Relaxed point defects in CuC2N3 (Cmcm)

Each is one defect in a periodic cell, named by the atoms that it adds and removes. Nearby atoms may have rearranged, and its site needn't be the most stable one. Unless it was free, the lattice is the bulk crystal's, which may come from another functional.

One interstitial Cu atom (C36Cu19N54, charge -1), loosely relaxed in r2SCAN+rVV10:
109
Lattice="5.0557 -8.6858 0 -5.0557 -8.6858 0 0 0 -15.6106" pbc="T T T"
Cu 3.188 -11.585 -15.552
Cu 3.24 -5.711 -15.55
Cu -0.033 -11.354 -15.533
Cu -4.755 -8.49 -15.461
Cu -2.865 -6.58 -15.081
N -1.501 -7.732 -14.278
N 0.048 -4.977 -14.304
N -3.29 -10.746 -14.078
N 1.375 -8.01 -14.094
Cu 3.213 -7.879 -14.06
N -1.766 -13.69 -13.903
N 3.24 -10.853 -13.918
N 0.06 -16.519 -13.772
N 1.806 -13.844 -13.818
N -0.056 -10.918 -13.802
C -0.88 -7.607 -13.159
C 0.024 -4.606 -13.192
C 0.664 -7.692 -13.075
C -3.341 -10.419 -12.952
C -1.77 -13.372 -12.775
C 3.284 -10.494 -12.802
C 1.761 -13.469 -12.705
C -0.051 -10.607 -12.675
C 0.083 -16.231 -12.613
N -1.566 -7.188 -12.036
N 0.008 -4.039 -12.036
N 1.302 -7.18 -11.949
N -3.418 -9.889 -11.789
N 3.35 -9.915 -11.658
N -1.77 -12.844 -11.607
N 0.161 -15.728 -11.455
N 1.687 -12.891 -11.549
N -0.052 -10.067 -11.515
C -0.022 -4.655 -10.904
C -1.528 -7.573 -10.843
C 1.377 -7.599 -10.77
C -3.416 -10.476 -10.65
C -1.769 -13.459 -10.48
C 3.351 -10.491 -10.511
C 1.721 -13.458 -10.398
C -0.041 -10.643 -10.377
C 0.072 -16.328 -10.32
N -0.049 -5.044 -9.8
N -1.671 -7.859 -9.696
N 1.579 -7.883 -9.632
N -3.438 -10.859 -9.543
N -1.757 -13.868 -9.383
N 3.376 -10.871 -9.404
N 1.717 -13.812 -9.278
N -0.036 -11.022 -9.269
N 0.005 -16.726 -9.225
Cu -0.049 -5.945 -8.226
Cu -1.673 -8.506 -8.021
Cu 1.605 -8.548 -7.965
Cu 1.59 -2.871 -7.89
Cu 3.281 -5.94 -7.758
Cu -1.606 -2.905 -7.767
Cu -0.013 -11.76 -7.646
Cu -3.284 -5.8 -7.6
Cu -0.034 -0.077 -7.585
N 0 -6.478 -6.504
N -1.708 -9.266 -6.382
N 1.665 -9.341 -6.343
N 1.657 -3.568 -6.239
N 3.357 -6.579 -6.086
N -1.623 -3.605 -6.119
N -0.009 -12.423 -5.994
N -3.331 -6.458 -5.914
N -0.011 -0.745 -5.922
C 0.012 -6.806 -5.377
C -1.7 -9.665 -5.279
C 1.702 -9.717 -5.233
C 1.707 -3.945 -5.131
C 3.383 -6.912 -4.963
C -1.637 -3.957 -5.001
C 0.015 -12.747 -4.871
C -3.346 -6.787 -4.786
C 0.005 -1.109 -4.81
N 0.032 -7.374 -4.226
N -1.712 -10.269 -4.144
N 1.766 -10.293 -4.085
N 1.76 -4.525 -3.986
N -1.636 -4.527 -3.852
N 3.423 -7.458 -3.802
N 0.047 -13.277 -3.702
N 0.006 -1.68 -3.661
N -3.347 -7.35 -3.636
C 0.01 -6.838 -3.059
C -1.624 -9.728 -2.978
C 1.678 -9.726 -2.933
C 1.783 -3.95 -2.837
C 3.365 -6.851 -2.673
C -1.712 -3.959 -2.703
C 0.03 -12.625 -2.594
C 0.075 -1.086 -2.525
C -3.37 -6.861 -2.446
N -1.556 -9.407 -1.853
N -0.003 -6.531 -1.928
N 1.617 -9.365 -1.82
N 1.821 -3.581 -1.726
N 3.322 -6.435 -1.58
N -1.78 -3.59 -1.594
N 0.015 -12.156 -1.524
N 0.142 -0.697 -1.422
N -3.39 -6.632 -1.29
Cu 1.252 -8.693 -0.171
Cu -1.303 -8.625 -0.235
Cu -0.04 -6.018 -0.193
Cu -3.19 -11.502 -0.097

One interstitial Cu atom (C36Cu19N54, charge -3), loosely relaxed in r2SCAN+rVV10:
109
Lattice="5.0557 -8.6858 0 -5.0557 -8.6858 0 0 0 -15.6106" pbc="T T T"
Cu -4.782 -8.994 -15.575
Cu 3.247 -5.666 -15.56
Cu -3.249 -11.01 -15.138
Cu -3.209 -6.897 -14.965
N -0.075 -4.884 -14.452
N -1.383 -7.509 -14.401
N 3.168 -10.934 -14.071
N 0.119 -16.732 -14.027
N -1.878 -13.551 -13.95
N 1.48 -7.85 -13.984
Cu 3.328 -7.719 -14.032
N -0.088 -10.828 -13.915
N 1.542 -13.979 -13.835
N -3.311 -10.491 -13.409
C -0.068 -4.564 -13.316
C -0.857 -7.533 -13.21
C 3.126 -10.561 -12.962
C 0.677 -7.585 -13.02
C -1.854 -13.292 -12.807
C -0.151 -10.567 -12.776
C -4.55 -8.371 -12.827
C 1.563 -13.594 -12.727
C -3.747 -9.672 -12.553
N -1.654 -7.341 -12.123
N -0.091 -4.057 -12.137
N 0.127 -16.265 -11.778
N 3.023 -9.992 -11.82
N 1.131 -7.121 -11.794
N 1.586 -12.994 -11.576
N -1.814 -12.856 -11.607
N -0.203 -10.078 -11.599
N -3.638 -9.798 -11.172
C -0.089 -4.639 -10.996
C -1.486 -7.61 -10.901
C 3.251 -10.52 -10.678
C 1.397 -7.65 -10.695
C 0.198 -16.557 -10.548
C -1.767 -13.543 -10.527
C -0.123 -10.67 -10.475
C 1.639 -13.557 -10.424
C -3.466 -10.563 -10.213
N -0.106 -4.982 -9.874
N -1.535 -7.831 -9.738
N 3.414 -10.869 -9.572
N 1.682 -8.014 -9.596
N -1.713 -14.005 -9.452
N 0.074 -16.55 -9.363
N -0.055 -11.057 -9.372
N 1.685 -13.896 -9.3
N -3.351 -11.118 -9.156
Cu -0.041 -5.703 -8.219
Cu -1.615 -8.452 -8.059
Cu 1.775 -8.684 -7.935
Cu 3.417 -6.181 -7.868
Cu -1.495 -2.894 -7.936
Cu -0.034 -11.805 -7.752
Cu -4.823 -8.606 -7.761
Cu -3.36 -5.997 -7.665
Cu 1.654 -3.137 -7.5
N 0.045 -6.332 -6.527
N -1.589 -9.203 -6.418
N 1.78 -9.368 -6.263
N -1.578 -3.535 -6.268
N 0.04 -12.42 -6.082
N 3.419 -6.627 -6.125
N 0.192 -0.677 -6.145
N -3.327 -6.509 -5.929
N 1.721 -3.654 -5.763
C 0.09 -6.67 -5.403
C -1.589 -9.592 -5.312
C -1.603 -3.919 -5.161
C 1.75 -9.695 -5.136
C 0.074 -1.083 -5.054
C 0.066 -12.745 -4.959
C 3.432 -6.907 -4.987
C -3.323 -6.821 -4.794
C 1.77 -3.826 -4.601
N 0.177 -7.237 -4.256
N -1.596 -10.195 -4.18
N 1.726 -10.237 -3.971
N -1.622 -4.522 -4.031
N -0.057 -1.703 -3.939
N 0.111 -13.273 -3.789
N 3.462 -7.419 -3.81
N -3.287 -7.374 -3.644
N 1.852 -4.229 -3.387
C 0.033 -6.734 -3.076
C -1.567 -9.68 -3
C -1.628 -3.977 -2.867
C 1.665 -9.64 -2.831
C -0.031 -1.146 -2.779
C 0.069 -12.61 -2.687
C 3.402 -6.803 -2.684
C -3.385 -6.903 -2.443
C 1.822 -3.617 -2.256
N -1.549 -9.411 -1.861
N -0.063 -6.456 -1.94
N 1.608 -9.26 -1.723
N -1.633 -3.636 -1.748
N -0.025 -0.815 -1.659
N 0.034 -12.131 -1.622
N 3.354 -6.383 -1.593
N -3.45 -6.689 -1.287
N 1.84 -3.223 -1.146
Cu -1.4 -8.686 -0.204
Cu 1.3 -8.52 -0.079
Cu -0.327 -6.365 -0.104
Cu -1.648 -2.983 -0.076
Cu -0.075 -11.329 -0.019

One interstitial Cu atom (C36Cu19N54, charge -2, atomic moments summing to 0.6 μB), loosely relaxed in r2SCAN+rVV10:
109
Lattice="5.0557 -8.6858 0 -5.0557 -8.6858 0 0 0 -15.6106" pbc="T T T"
Cu -4.589 -8.528 -15.59
Cu 3.148 -5.708 -15.483
Cu -1.644 -3.134 -15.459
Cu -0.039 -11.189 -15.441
Cu -2.75 -6.638 -15.14
N 0.136 -4.837 -14.563
N -1.174 -7.558 -14.458
N -3.243 -10.715 -14.071
Cu 3.406 -7.884 -13.954
N 0.286 -16.511 -13.918
N 1.853 -13.829 -13.907
N -1.776 -13.642 -13.852
N 3.366 -10.928 -13.894
N 1.595 -7.946 -13.925
N -0.013 -10.832 -13.687
C 0.138 -4.646 -13.393
C -0.69 -7.536 -13.2
C 0.752 -7.615 -12.97
C -3.306 -10.416 -12.94
C 0.007 -16.259 -12.763
C 1.816 -13.488 -12.782
C 3.37 -10.545 -12.787
C -1.721 -13.333 -12.724
C 0.014 -10.534 -12.556
N -1.593 -7.312 -12.176
N 0.172 -4.172 -12.198
N -3.387 -9.907 -11.769
N 1.271 -7.169 -11.749
N 0.19 -15.762 -11.586
N 1.78 -12.938 -11.611
N 3.403 -9.95 -11.648
N -1.643 -12.83 -11.545
N 0.058 -10.056 -11.369
C 0.018 -4.738 -11.053
C -1.544 -7.61 -10.958
C -3.428 -10.501 -10.639
C 1.379 -7.622 -10.597
C 1.745 -13.511 -10.464
C 3.342 -10.51 -10.498
C 0.018 -16.316 -10.448
C -1.728 -13.473 -10.436
C -0.002 -10.672 -10.258
N -0.102 -5.02 -9.919
N -1.69 -7.84 -9.796
N -3.482 -10.896 -9.538
N 3.306 -10.866 -9.383
N 1.538 -7.863 -9.433
N -0.063 -16.692 -9.34
N -1.769 -13.906 -9.35
N 1.694 -13.858 -9.343
N -0.042 -11.079 -9.16
Cu -0.105 -5.94 -8.344
Cu -1.735 -8.458 -8.113
Cu 1.502 -2.906 -7.891
Cu 1.645 -8.622 -7.811
Cu 3.333 -11.586 -7.75
Cu 4.966 -8.694 -7.684
Cu 3.231 -6.022 -7.741
Cu -3.324 -5.861 -7.667
Cu -0.05 -11.812 -7.536
N -0.062 -6.422 -6.595
N -1.755 -9.212 -6.47
N 1.658 -9.4 -6.184
N 1.586 -3.583 -6.239
N -1.732 -3.56 -6.09
N 3.289 -6.599 -6.043
N -3.385 -6.44 -5.953
N -0.053 -0.696 -6.023
N -0.071 -12.437 -5.872
C -0.041 -6.739 -5.463
C -1.765 -9.6 -5.362
C 1.644 -9.741 -5.061
C 1.659 -3.94 -5.126
C -1.738 -3.94 -4.982
C 3.315 -6.907 -4.913
C -0.057 -1.085 -4.919
C -3.415 -6.765 -4.825
C -0.052 -12.729 -4.739
N -0.025 -7.307 -4.314
N -1.819 -10.201 -4.228
N 1.733 -4.507 -3.977
N 1.634 -10.299 -3.903
N -1.746 -4.539 -3.851
N -0.094 -1.676 -3.779
N 3.352 -7.439 -3.746
N -3.448 -7.326 -3.675
N -0.033 -13.233 -3.559
C -1.676 -9.694 -3.05
C 0.007 -6.778 -3.136
C 1.65 -9.702 -2.76
C 1.765 -3.921 -2.833
C -1.721 -4.011 -2.678
C 3.305 -6.828 -2.616
C 0.038 -1.102 -2.635
C -0.002 -12.56 -2.462
C -3.428 -6.846 -2.48
N 0.037 -6.475 -2.004
N -1.584 -9.418 -1.915
N 1.658 -9.319 -1.653
N 1.818 -3.532 -1.731
N -1.705 -3.69 -1.554
N 3.268 -6.413 -1.523
N 0.156 -0.728 -1.532
N 0.016 -12.064 -1.403
N -3.433 -6.629 -1.321
Cu -1.286 -8.743 -0.248
Cu -0.13 -6.423 -0.15
Cu -3.185 -11.474 -0.09
Cu 1.354 -8.618 -0.001

One interstitial Cu atom (C36Cu19N54, atomic moments summing to 0.9 μB), loosely relaxed in r2SCAN+rVV10:
109
Lattice="5.0557 -8.6858 0 -5.0557 -8.6858 0 0 0 -15.6106" pbc="T T T"
Cu 3.194 -11.579 -15.552
Cu 3.254 -5.69 -15.572
Cu -0.032 -11.532 -15.47
Cu -4.84 -8.615 -15.403
Cu -2.803 -6.637 -15.117
N 0.046 -4.888 -14.293
N -1.508 -7.716 -14.226
N -3.295 -10.731 -14.111
N 1.279 -8.015 -14.13
Cu 3.124 -7.858 -14.102
N 1.758 -13.931 -13.851
N -1.756 -13.711 -13.908
N 3.234 -10.832 -13.922
N -0.03 -16.564 -13.754
N -0.058 -10.948 -13.791
C 0.027 -4.564 -13.165
C 0.626 -7.693 -13.066
C -0.895 -7.592 -13.091
C -3.331 -10.412 -12.982
C -1.756 -13.391 -12.78
C 3.284 -10.486 -12.801
C 1.744 -13.531 -12.745
C -0.047 -10.624 -12.667
C 0.075 -16.262 -12.605
N -1.588 -7.183 -11.994
N 1.332 -7.206 -11.988
N 0.014 -4.031 -11.999
N -3.39 -9.883 -11.818
N 3.357 -9.912 -11.657
N -1.749 -12.859 -11.616
N 1.702 -12.933 -11.603
N 0.163 -15.746 -11.458
N -0.039 -10.067 -11.516
C -0.013 -4.643 -10.867
C -1.534 -7.585 -10.798
C 1.396 -7.617 -10.795
C -3.397 -10.478 -10.681
C -1.749 -13.462 -10.483
C 3.355 -10.49 -10.51
C 1.729 -13.478 -10.438
C -0.033 -10.642 -10.374
C 0.1 -16.34 -10.316
N -0.037 -5.033 -9.764
N -1.658 -7.885 -9.659
N 1.593 -7.906 -9.662
N -3.42 -10.869 -9.577
N -1.741 -13.862 -9.384
N 3.375 -10.877 -9.406
N 1.731 -13.815 -9.313
N -0.028 -11.023 -9.268
N 0.052 -16.735 -9.219
Cu -0.048 -5.828 -8.146
Cu 1.627 -8.57 -7.991
Cu -1.687 -8.526 -7.979
Cu 1.598 -2.889 -7.929
Cu -1.617 -2.905 -7.765
Cu 3.315 -5.897 -7.745
Cu -0.026 -11.761 -7.646
Cu -3.291 -5.793 -7.629
Cu 0.044 -0.079 -7.579
N -0.009 -6.451 -6.462
N 1.671 -9.336 -6.354
N -1.714 -9.274 -6.336
N 1.658 -3.575 -6.272
N 3.37 -6.576 -6.087
N -1.64 -3.604 -6.117
N -0.035 -12.413 -5.991
N -3.336 -6.443 -5.936
N 0.013 -0.749 -5.92
C 0.009 -6.804 -5.344
C -1.709 -9.661 -5.23
C 1.693 -9.715 -5.244
C 1.702 -3.947 -5.163
C 3.39 -6.922 -4.969
C -1.656 -3.957 -5.001
C -0.01 -12.746 -4.87
C -3.351 -6.779 -4.811
C 0.013 -1.113 -4.808
N 0.03 -7.373 -4.193
N 1.733 -10.293 -4.096
N -1.723 -10.246 -4.083
N 1.747 -4.521 -4.014
N 3.418 -7.475 -3.809
N -1.663 -4.524 -3.85
N 0.021 -13.286 -3.706
N -3.363 -7.341 -3.659
N -0.003 -1.682 -3.657
C 0.031 -6.806 -3.044
C -1.614 -9.692 -2.93
C 1.662 -9.734 -2.944
C 1.769 -3.955 -2.863
C 3.368 -6.866 -2.681
C -1.724 -3.952 -2.703
C 0.011 -12.662 -2.585
C -3.355 -6.851 -2.473
C 0.067 -1.098 -2.519
N 0.037 -6.455 -1.925
N 1.617 -9.381 -1.827
N -1.528 -9.349 -1.812
N 1.797 -3.603 -1.745
N 3.328 -6.441 -1.591
N -1.773 -3.587 -1.591
N -0.001 -12.227 -1.5
N 0.136 -0.72 -1.412
N -3.354 -6.599 -1.323
Cu 0.047 -5.708 -0.288
Cu 1.244 -8.689 -0.191
Cu -1.233 -8.536 -0.197
Cu -3.231 -11.508 -0.123

One interstitial N atom (C36Cu18N55, atomic moments summing to 2.6 μB), loosely relaxed in r2SCAN+rVV10:
109
Lattice="5.0557 -8.6858 0 -5.0557 -8.6858 0 0 0 -15.6106" pbc="T T T"
Cu -1.655 -2.974 -15.571
Cu 0 -0.002 -15.575
Cu -1.637 -8.61 -15.505
Cu -3.372 -5.796 -15.511
Cu -0.097 -5.79 -15.506
Cu -3.087 -11.937 -15.393
Cu 1.755 -8.795 -15.442
Cu -0.18 -12.05 -15.331
N -1.668 -13.135 -14.736
N 0.163 -16.712 -13.925
N 1.619 -13.76 -13.868
N 3.438 -10.952 -13.928
N -3.419 -10.886 -13.927
N 0.148 -10.912 -13.923
N -1.591 -7.906 -13.858
N -0.053 -5.041 -13.877
N 2.72 -6.293 -13.813
N 1.729 -8.286 -13.727
C -1.891 -13.742 -13.513
C 2.098 -7.25 -13.04
C 0.18 -16.349 -12.812
C 1.632 -13.397 -12.752
C 3.441 -10.552 -12.827
C -3.337 -10.516 -12.817
C 0.048 -10.532 -12.816
C -0.017 -4.69 -12.758
C -1.566 -7.574 -12.734
N -1.664 -13.12 -12.356
N 0.223 -15.773 -11.67
N -0.062 -9.961 -11.678
N 3.467 -9.955 -11.693
N -3.275 -9.938 -11.677
N 1.872 -6.97 -11.736
N 1.647 -12.826 -11.606
N -1.539 -7.025 -11.576
N 0.018 -4.126 -11.608
C -1.716 -13.553 -11.145
C 1.742 -7.654 -10.68
C 0.107 -16.321 -10.518
C 1.655 -13.4 -10.456
C -3.309 -10.508 -10.527
C -0.021 -10.52 -10.526
C 3.419 -10.504 -10.535
C 0.051 -4.722 -10.47
C -1.604 -7.609 -10.435
N -1.669 -13.725 -9.977
N 1.648 -8.072 -9.576
N 0.028 -16.666 -9.402
N -3.321 -10.876 -9.416
N -0.014 -10.877 -9.411
N 3.389 -10.852 -9.417
N 0.074 -5.113 -9.368
N 1.672 -13.772 -9.346
N -1.659 -7.987 -9.327
Cu -1.698 -14.311 -8.246
Cu 1.621 -8.717 -7.882
Cu -3.323 -11.555 -7.76
Cu 3.34 -11.521 -7.758
Cu 5.042 -8.689 -7.759
Cu 1.64 -14.493 -7.702
Cu -0.032 -11.515 -7.74
Cu -1.681 -8.691 -7.675
Cu 0.073 -5.864 -7.74
N 3.364 -6.262 -6.526
N 1.654 -9.309 -6.168
N 0.004 -12.178 -6.074
N -3.432 -6.527 -6.057
N 0.022 -6.511 -6.07
N -1.721 -3.584 -6.127
N 1.669 -3.523 -6.095
N -0.045 -0.708 -6.115
N -1.704 -9.388 -6.02
C 3.358 -6.611 -5.402
C 0.021 -12.57 -4.972
C 1.671 -9.631 -5.039
C -0.012 -6.867 -4.955
C -1.718 -3.977 -5.024
C 1.642 -3.903 -4.989
C -0.049 -1.082 -5.006
C -1.709 -9.765 -4.911
C -3.429 -6.897 -4.946
N 3.368 -7.187 -4.256
N 1.699 -10.179 -3.878
N -1.717 -4.57 -3.885
N 1.596 -4.498 -3.853
N -0.058 -1.664 -3.861
N 0.046 -13.183 -3.845
N -1.715 -10.351 -3.766
N -3.429 -7.474 -3.798
N -0.043 -7.434 -3.802
C 3.296 -6.761 -3.051
C 0.037 -12.682 -2.665
C 1.686 -9.664 -2.704
C -3.412 -6.896 -2.652
C -0.061 -6.86 -2.656
C -1.707 -4 -2.734
C 1.648 -3.977 -2.685
C -0.054 -1.089 -2.713
C -1.703 -9.772 -2.618
N 3.237 -6.559 -1.894
N 1.684 -9.373 -1.566
N 1.661 -3.654 -1.558
N -1.698 -3.638 -1.621
N -0.059 -0.713 -1.605
N 0.055 -12.385 -1.531
N -1.699 -9.386 -1.513
N -3.392 -6.528 -1.54
N -0.083 -6.498 -1.542
Cu 2.965 -6.344 -0.076

One C vacancy (C35Cu18N54, charge -2), loosely relaxed in r2SCAN+rVV10:
107
Lattice="5.0557 -8.6858 0 -5.0557 -8.6858 0 0 0 -15.6106" pbc="T T T"
Cu -3.324 -11.509 -15.517
Cu 1.729 -14.094 -15.447
Cu -1.213 -9.528 -15.078
Cu -0.412 -1.043 -14.937
N 3.045 -10.635 -14.32
N 1.723 -7.862 -14.314
N 0.162 -10.654 -14.235
N -0.124 -4.988 -14.085
N -1.725 -13.488 -14.003
N -0.049 -16.876 -13.883
N -3.491 -10.78 -13.874
N -1.633 -8.11 -13.826
N 1.718 -13.702 -13.703
N -0.154 -15.961 -13.255
C 0.848 -10.535 -13.154
C 2.42 -10.538 -13.191
C 1.717 -7.475 -13.203
C -0.087 -4.643 -12.966
C -1.701 -13.231 -12.859
C -3.413 -10.475 -12.739
C -1.665 -7.712 -12.721
C 1.667 -13.484 -12.554
N 3.127 -10.164 -12.084
N 0.228 -10.114 -11.999
N 1.716 -6.909 -12.043
N -0.036 -4.102 -11.806
N -1.686 -12.761 -11.672
N -3.333 -9.946 -11.587
N -1.713 -7.121 -11.571
N 1.569 -13.018 -11.372
C 3.108 -10.496 -10.874
C 1.691 -7.533 -10.915
C 0.214 -10.487 -10.806
C -0.02 -4.695 -10.671
C -1.723 -13.359 -10.542
C -3.403 -10.505 -10.441
C -1.68 -7.695 -10.424
C -0.015 -16.309 -10.228
C 1.689 -13.562 -10.229
N 1.651 -7.941 -9.819
N 3.272 -10.757 -9.727
N 0.039 -10.749 -9.658
N 0.009 -5.09 -9.569
N -1.761 -13.747 -9.437
N -3.432 -10.871 -9.33
N -1.657 -8.057 -9.307
N -0.021 -16.776 -9.148
N 1.777 -13.885 -9.107
Cu 1.684 -8.819 -8.224
Cu 0.034 -11.358 -7.972
Cu 3.333 -11.367 -8.044
Cu 0.055 -5.838 -7.938
Cu 3.32 -5.862 -7.827
Cu 1.595 -2.815 -7.655
Cu -1.65 -8.761 -7.641
Cu -3.322 -6.026 -7.521
Cu -0.013 -0.148 -7.508
N 1.71 -9.317 -6.487
N -1.668 -3.447 -6.408
N 0.004 -12.138 -6.346
N 0.051 -6.473 -6.264
N 3.362 -6.492 -6.141
N 1.644 -3.519 -6.007
N -1.661 -9.373 -5.938
N -3.332 -6.655 -5.851
N 0.019 -0.727 -5.804
C 1.728 -9.641 -5.358
C -1.634 -3.854 -5.309
C 0.005 -12.55 -5.248
C 0.049 -6.831 -5.149
C 3.411 -6.829 -5.019
C 1.688 -3.936 -4.915
C -1.661 -9.696 -4.808
C -3.33 -6.967 -4.724
C 0.039 -1.048 -4.676
N 1.76 -10.21 -4.209
N -1.557 -4.464 -4.18
N 0.002 -13.164 -4.119
N 0.067 -7.402 -4.001
N 3.477 -7.375 -3.858
N 1.741 -4.551 -3.788
N -1.644 -10.261 -3.66
N -3.314 -7.482 -3.546
N 0.068 -1.616 -3.531
C 1.726 -9.694 -3.029
C -1.701 -3.952 -3.007
C 0.039 -12.629 -2.948
C -0.019 -6.838 -2.849
C 3.433 -6.781 -2.719
C 1.724 -3.993 -2.63
C -1.66 -9.783 -2.462
C -3.35 -6.812 -2.447
C 0.039 -1.141 -2.337
N 1.71 -9.418 -1.888
N -1.799 -3.659 -1.877
N 0.064 -12.324 -1.818
N -0.093 -6.467 -1.741
N 3.412 -6.371 -1.622
N 1.728 -3.661 -1.506
N -3.378 -6.304 -1.395
N -1.665 -9.565 -1.305
N 0.034 -0.927 -1.181
Cu 2.9 -11.59 -0.264
Cu 0.338 -11.569 -0.192
Cu -0.158 -5.719 -0.109
Cu -1.695 -14.174 -0.05
Cu 1.705 -9.207 -0.05

One C vacancy (C35Cu18N54), loosely relaxed in r2SCAN+rVV10:
107
Lattice="5.0557 -8.6858 0 -5.0557 -8.6858 0 0 0 -15.6106" pbc="T T T"
Cu -3.335 -11.614 -15.6
Cu 3.338 -11.608 -15.607
Cu 0.001 -0.875 -15.088
N -1.793 -13.583 -13.971
N 1.793 -13.584 -13.979
N -3.492 -10.75 -14.014
N 0 -10.821 -13.98
N 3.493 -10.747 -14.021
N -1.726 -7.951 -14.005
N 1.723 -7.951 -14.008
N -0.001 -5.095 -14.017
N 0.001 -16.748 -13.931
N 0 -15.857 -13.26
C -3.364 -10.49 -12.866
C 3.356 -10.488 -12.873
C -0.004 -10.449 -12.867
C -1.746 -7.578 -12.893
C 1.737 -7.578 -12.895
C -0.005 -4.713 -12.909
C -1.727 -13.313 -12.831
C 1.719 -13.313 -12.839
N 1.758 -7 -11.751
N -0.01 -4.122 -11.767
N -1.643 -12.817 -11.654
N 1.623 -12.817 -11.663
N -3.236 -9.981 -11.714
N 3.216 -9.983 -11.72
N -0.01 -9.87 -11.722
N -1.775 -7 -11.749
C -3.337 -10.523 -10.555
C 3.323 -10.524 -10.562
C -0.006 -10.448 -10.574
C -1.738 -7.569 -10.597
C 1.725 -7.57 -10.599
C -0.006 -4.7 -10.616
C -1.692 -13.4 -10.51
C 1.678 -13.4 -10.519
C -0.011 -16.365 -10.343
N 3.367 -10.883 -9.45
N -0.004 -10.824 -9.464
N -1.695 -7.934 -9.486
N 1.683 -7.936 -9.488
N -0.004 -5.079 -9.509
N -1.723 -13.765 -9.398
N 1.712 -13.765 -9.407
N -3.379 -10.881 -9.443
N -0.008 -16.819 -9.257
Cu 0 -5.78 -7.855
Cu 0 -11.59 -7.842
Cu -1.714 -8.641 -7.839
Cu 1.707 -8.649 -7.841
Cu -3.336 -5.858 -7.783
Cu 3.334 -5.865 -7.779
Cu -1.633 -2.816 -7.765
Cu 1.618 -2.817 -7.761
Cu 0.003 -0.144 -7.617
N 0.002 -12.28 -6.186
N -1.693 -9.375 -6.198
N 1.694 -9.375 -6.195
N 0.001 -6.502 -6.211
N -3.367 -6.546 -6.122
N 3.369 -6.547 -6.118
N -1.638 -3.568 -6.136
N 1.638 -3.567 -6.132
N 0.001 -0.758 -5.935
C 0.005 -12.647 -5.073
C -1.694 -9.754 -5.09
C 1.703 -9.754 -5.087
C 0.004 -6.879 -5.102
C -3.373 -6.892 -5.002
C 3.383 -6.893 -4.999
C -1.659 -3.973 -5.038
C 1.667 -3.972 -5.034
C 0.004 -1.083 -4.809
N 0.01 -7.463 -3.958
N 0.011 -13.215 -3.92
N -1.694 -10.336 -3.944
N 1.715 -10.335 -3.94
N -1.676 -4.576 -3.903
N 1.697 -4.576 -3.899
N -3.382 -7.443 -3.841
N 3.403 -7.444 -3.837
N 0.01 -1.654 -3.663
C 0.006 -12.631 -2.777
C -1.679 -9.761 -2.795
C 1.691 -9.76 -2.792
C 0.005 -6.897 -2.806
C -3.359 -6.834 -2.71
C 3.371 -6.834 -2.707
C -1.694 -4.019 -2.748
C 1.706 -4.019 -2.744
C 0.006 -1.151 -2.485
N 0.003 -12.254 -1.667
N -1.661 -9.388 -1.684
N 1.668 -9.387 -1.681
N 0.003 -6.542 -1.689
N -3.334 -6.417 -1.615
N 3.341 -6.417 -1.612
N -1.724 -3.68 -1.626
N 1.73 -3.681 -1.622
N 0.004 -0.898 -1.338
Cu -1.812 -14.252 -0.029
Cu 0.001 -11.535 -0.022
Cu -1.64 -8.656 -0.046
Cu 1.641 -8.652 -0.047
Cu 0 -5.832 -0.045
Cu -3.241 -5.568 -0.033
